Relaxed surfaces of HfLa2Sn2Pb6Te13 (P-1)

Miller indices refer to the conventional cell with roughly a = 10.1 Å, b = 10.1 Å, c = 10.1 Å, alpha = 107.5°, beta = 107.5°, gamma = 107.5°. A slab's termination, or an adsorbate's site, needn't be the most stable one. Unless it was free, the lattice is the bulk crystal's, which may come from another functional.

A (1-30) slab (4 Hf, 8 La, 24 Pb, 8 Sn and 52 Te atoms), relaxed in r2SCAN+rVV10:
96
Lattice="10.1402 0 0 1.8872 26.5322 0 0 0 25.666" pbc="T T F"
Te 2.183 6.606 7.651
Te 10.01 20.443 7.76
Te 8.019 4.128 7.917
Te 3.933 11.814 7.948
Te 4.014 22.477 7.904
Te 4.163 2.059 8.037
Te 10.465 10.133 8
Te 6.01 18.385 8.023
Te 8.118 24.412 7.977
Sn 6.998 1.288 8.149
Pb 9.405 7.119 8.101
Te 5.773 8.282 8.062
Pb 10.932 13.442 8.148
Te 8.049 14.403 8.061
Te 1.873 16.388 8.072
Pb 3.006 19.36 8.129
Pb 5.044 5.148 8.247
Pb 6.979 11.414 8.208
La 7.04 21.369 8.162
Pb 4.897 25.712 8.297
Te 1.892 26.447 8.311
Sn 9.216 17.438 8.399
La 11.092 23.371 8.379
Hf 2.996 9.128 8.49
Pb 8.104 4.129 10.928
Sn 6.208 8.099 10.987
Sn 5.851 18.435 10.956
Hf 0.049 -0.002 11.123
Te 7.371 0.938 11.121
Te 9.111 7.141 11.134
Pb 10.188 10.125 11.081
La 4.008 12.264 11.108
Pb 1.948 16.428 11.124
Pb 4.061 22.409 11.105
Pb 8.125 24.441 11.099
Pb 3.957 2.146 11.198
Te 0.932 2.733 11.186
Te 3.037 9.107 11.233
Te 7.05 11.27 11.234
Te 0.944 13.282 11.213
La 8.036 14.386 11.243
Te 4.988 15.291 11.173
Te 2.93 19.445 11.154
Te 7.006 21.38 11.238
Te 5.077 5.178 11.323
Te 4.718 25.619 11.321
Te 11.107 23.745 11.445
Te 9.026 17.428 11.452
Te 9.922 20.123 14.221
Te 12.003 26.441 14.214
Te 3.924 12.159 14.343
Te 6.171 18.249 14.345
La 0.966 2.95 14.423
Te 1.951 6.066 14.432
Te 5.964 8.23 14.433
Te 3.883 22.489 14.428
Pb 7.054 0.909 14.542
Te 4.013 2.045 14.493
Te 8.057 4.054 14.453
Te 10.031 10.195 14.532
Te 8.07 14.603 14.48
Pb 5.044 15.19 14.468
Te 1.63 16.398 14.545
Hf 8.953 17.339 14.543
Te 7.959 24.424 14.512
La 4.993 5.072 14.558
Pb 8.954 7.211 14.585
Pb 2.764 19.428 14.567
Pb 6.828 21.459 14.561
Sn 2.794 9.237 14.679
Pb 11.038 13.207 14.738
Sn 5.038 25.433 14.71
Hf 6.005 8.208 17.176
La 9.937 20.498 17.287
Sn 11.813 26.431 17.267
Pb 3.958 12.188 17.419
Te 8.996 17.421 17.355
Pb 5.992 18.157 17.369
Pb 8.209 3.894 17.518
Pb 2.022 5.922 17.458
Sn 2.004 16.049 17.517
La 3.849 22.499 17.504
Pb 7.883 24.508 17.537
Te 7.129 0.949 17.594
Te 0.952 2.933 17.605
Te 3.229 9.054 17.604
Pb 9.737 10.218 17.565
Te 4.839 15.277 17.629
Te 4.879 25.483 17.643
Te 5.069 5.522 17.718
Te 8.677 7.203 17.666
Te 0.983 13.208 17.749
Te 2.77 19.457 17.689
Te 6.875 21.391 17.762
Te 11.019 23.426 17.906
Te 6.819 10.73 18.015

A (1-10) slab (2 Hf, 4 La, 12 Pb, 4 Sn and 26 Te atoms), relaxed in r2SCAN+rVV10:
48
Lattice="10.1402 0 0 -4.1644 10.3283 0 0 0 31.3298" pbc="T T F"
Te 7.104 4.725 7.859
Te -2.166 9.122 8.45
Sn -0.408 3.866 8.565
Pb 0.599 8.262 9.111
Te 2.991 3.312 9.251
Pb 5.952 2.696 9.735
Te 3.903 7.178 9.83
Pb 6.935 6.835 10.197
Te 9.08 1.476 10.303
La 2.033 0.758 10.945
Te 0.177 5.732 10.867
Hf 3.025 4.986 11.511
Te 0.895 10.133 11.517
La 3.953 9.275 12.165
Te 5.758 4.382 12.3
Pb -1.036 3.294 12.911
Te -3.166 8.729 12.948
Te 1.994 2.974 13.334
Pb -0.111 7.761 13.512
Te 2.902 6.862 13.936
Pb 4.988 1.867 14.19
Te 8.002 0.966 14.703
Sn 6.096 6.363 14.827
Te -1.23 5.43 15.363
Te -0.06 9.679 15.967
Sn 2.754 8.746 16.503
Te 5.012 3.815 16.627
Pb 8.027 2.914 17.14
Te 5.949 8.247 17.394
Pb -1.179 7.348 17.818
Te 0.88 1.806 17.996
Pb 3.911 1.486 18.419
Te 1.876 6.38 18.382
Te 7.256 0.398 19.03
La 4.897 5.834 19.165
Te 7.955 4.976 19.813
Hf 5.825 10.123 19.819
La 0.842 4.023 20.385
Te -1.467 9.377 20.463
Te 3.934 3.305 21.027
Pb 1.915 8.274 21.133
Te 4.947 7.932 21.5
Pb 7.062 2.085 21.595
Te -0.117 1.469 22.078
Pb -1.889 6.848 22.219
Sn 3.282 0.915 22.764
Te 0.876 5.987 22.88
Te 5.91 0.055 23.471

A (1-11) slab (4 Hf, 8 La, 24 Pb, 8 Sn and 52 Te atoms), relaxed in r2SCAN+rVV10:
96
Lattice="11.9884 0 0 -1.5099 23.8172 0 0 0 27.6188" pbc="T T F"
Te 2.023 20.496 7.674
Te 4.056 16.504 8.346
Te 4.672 4.53 8.429
Te 6.247 0.322 8.733
Te 5.322 12.126 8.719
Sn 10.868 2.512 8.896
Sn 10.259 14.458 8.943
Pb -0.294 21.825 9.022
Pb -0.019 10.135 9.188
Pb 1.508 17.982 9.264
Te 6.915 7.773 9.368
Te 6.303 19.642 9.36
Pb 2.106 5.77 9.486
Pb 3.087 13.944 9.742
Te 7.857 15.966 9.7
Pb 3.9 1.814 9.825
Te 8.492 4.08 9.782
La 3.78 21.433 10.107
Te 9.586 11.763 10.152
Te 8.847 23.738 10.179
La 4.592 9.602 10.403
Te 11.287 7.629 10.66
Hf 5.191 17.399 10.743
Te 10.594 19.491 10.683
Hf 5.921 5.434 10.764
Te 0.809 3.408 10.923
Te 0.091 15.304 11.033
La 6.891 13.321 11.16
La 7.674 1.346 11.3
Te 1.837 11.036 11.343
Te 1.198 22.912 11.416
Pb 8.449 8.946 11.718
Pb 7.776 20.905 11.676
Te 3.628 6.795 11.847
Te 2.941 18.739 11.815
Pb 10.283 4.888 12.175
Te 4.421 14.975 12.234
Pb 9.655 16.868 12.161
Te 5.134 3.066 12.3
Pb 0.198 0.611 12.568
Pb -0.632 12.762 12.615
Te 6.017 10.639 12.906
Te 5.269 22.474 12.871
Sn 0.913 8.55 12.972
Sn 0.161 20.328 13.05
Te 7.525 6.343 13.18
Te 6.785 18.259 13.178
Te 9.559 2.284 13.837
Te 8.686 14.138 13.782
Te 10.72 10.079 14.438
Te 9.951 21.981 14.441
Sn 5.343 7.872 14.647
Sn 4.585 19.911 14.568
Te 0.24 5.783 14.713
Te -0.522 17.765 14.747
Pb 6.888 3.66 15.004
Pb 6.058 15.811 15.05
Te 1.122 13.356 15.319
Te 1.836 1.446 15.385
Pb 7.961 11.534 15.444
Pb 7.08 23.371 15.458
Te 2.628 9.627 15.772
Te 1.805 21.501 15.804
Pb 9.796 7.476 15.901
Pb 8.959 19.334 15.943
Te 3.549 17.327 16.203
Te 4.419 5.386 16.276
La 10.571 15.075 16.319
La 11.354 3.101 16.459
Te 6.166 1.118 16.585
Te 5.447 13.014 16.696
Hf 0.335 10.987 16.854
Te 6.141 20.749 16.936
Hf -0.445 22.84 16.876
Te 6.958 8.793 16.959
La 1.665 6.819 17.216
Te 7.888 16.501 17.439
Te 8.659 4.659 17.466
La 0.967 18.806 17.512
Te 9.753 12.342 17.837
Pb 2.356 14.608 17.793
Te 10.387 0.456 17.919
Pb 3.169 2.478 17.877
Pb 4.151 10.652 18.132
Te 11.329 8.649 18.251
Te 10.432 20.597 18.259
Pb 6.276 6.287 18.43
Pb 3.238 22.257 18.355
Pb 5.04 18.414 18.597
Sn 7.986 1.964 18.676
Sn 7.377 13.91 18.722
Te 0.935 4.295 18.899
Te 0.01 16.1 18.886
Te 1.585 11.892 19.189
Te 0.69 23.735 19.273
Te 2.723 19.743 19.945

A (01-3) slab (4 Hf, 8 La, 24 Pb, 8 Sn and 52 Te atoms), relaxed in r2SCAN+rVV10 with the first 48 atoms held:
96
Lattice="10.1892 0 0 1.9732 26.1144 0 0 0 25.8077" pbc="T T F"
Te 2.97 8.91 11.034
Te 7.383 0.788 11.244
Pb 6.081 7.916 11.195
Pb 4.106 12.038 11.232
Te 5.051 15.046 11.184
Pb 2.058 16.131 11.237
Sn 10.166 20.113 11.207
Hf 0 0 11.297
Te 0.948 2.776 11.314
La 8.129 3.881 11.293
Te 5.052 4.926 11.275
Te 9.144 6.949 11.315
Te 0.987 13.057 11.297
Te 3.018 19.166 11.279
Te 7.11 21.188 11.319
La 4.033 22.234 11.301
Te 11.215 23.339 11.28
Sn 1.996 6.001 11.387
Pb 10.104 9.984 11.357
Te 7.112 11.069 11.41
Pb 8.056 14.076 11.362
Pb 6.081 18.198 11.4
Te 4.779 25.327 11.35
Te 9.192 17.204 11.561
Te 12.082 26.02 14.247
Pb 1.056 3.033 14.446
Te 2 6.04 14.398
Sn 7.116 11.108 14.421
Pb 5.004 25.025 14.408
Te 8.125 4.052 14.511
Pb 9.197 7.125 14.451
Te 10.157 10.16 14.492
Te 4.06 12.183 14.532
La 11.172 13.228 14.515
Te 8.164 14.333 14.494
Hf 9.112 17.109 14.511
Te 6.306 17.897 14.457
Te 10.06 19.885 14.527
La 7.052 20.99 14.506
Te 3.975 22.035 14.489
Te 8.067 24.058 14.529
Pb 7.054 0.979 14.57
Te 4.061 2.064 14.624
Pb 5.006 5.071 14.575
Pb 3.031 9.193 14.613
Te 1.729 16.321 14.564
Sn 11.108 23.11 14.6
Te 6.142 8.199 14.774
Te 8.072 24.123 7.722
Te 4.062 2.14 7.758
Te 10.537 9.789 7.923
Te 2.168 6.226 7.986
Te 5.817 8.206 8.138
Te 3.956 11.71 8.1
Te 1.989 15.934 8.128
Te 4.029 22.169 8.135
Pb 7.038 1.176 8.247
Te 8.173 4.09 8.15
La 5.111 5.124 8.155
La 0.99 12.823 8.18
Te 8.158 13.998 8.248
Te 6.113 17.976 8.208
Pb 7.086 21.306 8.226
Hf 3.008 8.96 8.326
Sn 5.189 15.128 8.252
Pb 3.109 19.143 8.257
Te 10.168 20.122 8.275
Pb 10.981 23.198 8.268
Pb 5.217 25.275 8.314
Sn 1.093 3.067 8.352
Pb 9.137 16.9 8.376
Te 0.079 0.129 8.451
Pb 10.164 0.209 17.432
Te 9.033 16.981 17.356
Hf 6.104 8.149 17.481
Sn 8.019 14.042 17.456
Pb 5.868 17.949 17.493
Pb 10.294 20.026 17.539
Te 11.106 23.101 17.533
Sn 3.923 1.981 17.556
Te 0.954 3.111 17.559
La 8.122 4.286 17.628
Pb 2.074 15.933 17.561
Pb 3.999 21.918 17.582
Pb 7.977 24.081 17.55
Te 4.972 25.247 17.599
Te 7.123 1.175 17.68
Te 5.156 5.399 17.708
Te 3.295 8.903 17.67
La 4.001 11.985 17.653
Te 11.128 13.02 17.658
Te 7.056 21.055 17.673
Te 6.944 10.883 17.822
Te 8.764 7.321 17.884
Te 5.049 14.969 18.05
Te 3.013 19.101 18.086

A (30-1) slab (4 Hf, 8 La, 24 Pb, 8 Sn and 52 Te atoms), relaxed in r2SCAN+rVV10 with the first 48 atoms held:
96
Lattice="10.0363 0 0 -2.0024 26.4615 0 0 0 25.9164" pbc="T T F"
Te 0.849 17.245 11.04
Te 2.866 1.001 11.346
Pb 5.887 1.937 11.323
Te 8.96 3.203 11.348
Te 5.013 5.42 11.327
Sn 8.033 6.068 11.332
Hf 3.959 8.178 11.348
Te 6.732 9.133 11.333
Pb 5.993 12.189 11.287
Te 8.994 13.153 11.349
La 3.836 18.308 11.316
Te 6.89 19.365 11.33
Te 2.958 21.409 11.348
Pb 6.06 22.394 11.311
Pb 1.925 4.167 11.41
Te 1.186 7.223 11.364
Sn -0.115 10.288 11.365
Te 2.905 10.936 11.37
Pb 2.03 14.419 11.374
Te 5.052 15.355 11.35
Pb -0.145 20.423 11.386
Te -0.974 23.453 11.366
La 2.08 24.509 11.38
Te 5.066 25.573 11.657
Te 3.83 8.103 14.259
Pb 8.973 3.047 14.506
La 6.816 9.166 14.536
Pb -0.996 13.252 14.531
Pb 6.866 19.256 14.543
Te 5.991 22.739 14.546
Sn 2.866 1.146 14.585
Te 5.885 1.794 14.59
Te 1.938 4.011 14.569
Pb 5.011 5.277 14.593
Te 8.033 6.213 14.57
Te -0.166 10.223 14.55
Pb 2.836 11.281 14.605
Te 5.938 12.267 14.568
Te 2.006 14.311 14.586
La 5.06 15.367 14.6
Te 3.844 18.32 14.566
Te -0.098 20.523 14.567
Pb 2.903 21.487 14.63
Sn -1.025 23.387 14.552
Te 2.164 24.543 14.583
Hf 4.937 25.498 14.568
Te 7.71 26.452 14.553
Te 8.047 16.431 14.877
Te 8.484 16.352 7.562
Te 0.03 0.014 7.781
Te 2.024 4.136 8.099
Te 2.11 14.587 8.117
Te 3.63 18.296 8.114
Te -0.028 20.002 8.143
La 2.907 1.032 8.224
Te 5.955 2.07 8.209
Te 5.983 12.381 8.207
Te 6.074 22.226 8.201
Te 2.09 24.563 8.189
Pb 9.011 3.016 8.299
Pb 5.157 5.021 8.285
Te 8.114 6.103 8.272
La 1.025 7.202 8.288
Te -0.098 10.152 8.265
Pb 2.822 11.079 8.33
Pb 8.949 13.373 8.268
Sn 5.062 15.158 8.306
Hf 0.942 17.266 8.34
Sn 7.123 19.415 8.292
Pb 3.126 21.431 8.255
Pb -0.92 23.741 8.267
Te 4.027 8.245 8.446
Te 4.869 25.431 17.47
La 9.873 0.012 17.629
Te 2.785 1.111 17.644
Pb 5.741 2.193 17.631
Pb 1.887 4.198 17.617
Pb -0.221 9.934 17.649
Sn 1.773 14.26 17.624
Hf 7.954 16.41 17.577
Sn 3.834 18.518 17.611
Pb -0.053 20.302 17.649
Pb 6.074 22.597 17.587
Te 4.943 5.144 17.707
La 7.992 6.182 17.693
Te 6.805 9.112 17.727
Te 2.822 11.449 17.715
Pb 5.77 12.244 17.661
Te 2.913 21.294 17.71
Te -1.042 23.524 17.651
Te 8.875 3.077 17.817
Te 8.924 13.674 17.773
Te 5.266 15.379 17.802
Te 6.786 19.089 17.799
Te 0.832 7.199 18.136
Te 0.412 17.324 18.354

A (10-1) slab (2 Hf, 4 La, 12 Pb, 4 Sn and 26 Te atoms), relaxed in r2SCAN+rVV10:
48
Lattice="10.0363 0 0 3.9589 10.4088 0 0 0 32.5133" pbc="T T F"
Pb 5.856 5.564 8.133
Te 3.021 4.837 8.382
Te 12.075 9.054 9.022
Pb 9.258 8.286 9.715
Te 7.032 3.426 9.88
La 4.02 2.667 10.404
Te 5.937 7.402 10.55
Sn 2.953 6.821 10.728
Te 1.068 1.612 10.942
Pb 8.153 0.578 11.413
Te 9.718 5.927 11.535
Te 8.933 10.359 11.998
Hf 6.938 5.227 12.232
Pb 5.8 9.695 12.834
Te 4.165 4.517 12.866
Sn 11.009 3.412 13.401
Te 12.895 8.786 13.451
Te 7.987 3.007 13.843
La 9.847 7.978 14.019
Te 6.851 6.965 14.519
Pb 4.965 2.062 14.74
Te 1.917 1.289 15.301
Te 11.045 5.725 15.94
Pb 8.802 0.308 16.008
Pb 8.058 4.938 16.505
Te 9.773 9.93 16.573
Te 4.906 3.957 17.212
Pb 1.859 3.184 17.774
Te 3.931 8.69 17.994
La 10.972 7.677 18.494
Te 8.872 2.239 18.67
Sn 5.851 1.834 19.112
Te 7.924 6.869 19.063
Te 2.658 0.729 19.648
Pb 4.982 5.96 19.679
Hf 9.921 0.019 20.281
Te 11.885 5.296 20.516
Te 11.1 9.728 20.979
Pb 8.707 4.669 21.1
Te 5.755 3.634 21.571
Sn 7.829 8.834 21.785
Te 4.845 8.253 21.963
La 2.803 2.579 22.109
Te 9.827 1.82 22.634
Pb 11.561 7.369 22.798
Te 8.743 6.601 23.491
Te 3.802 0.409 24.131
Pb 4.927 10.091 24.38
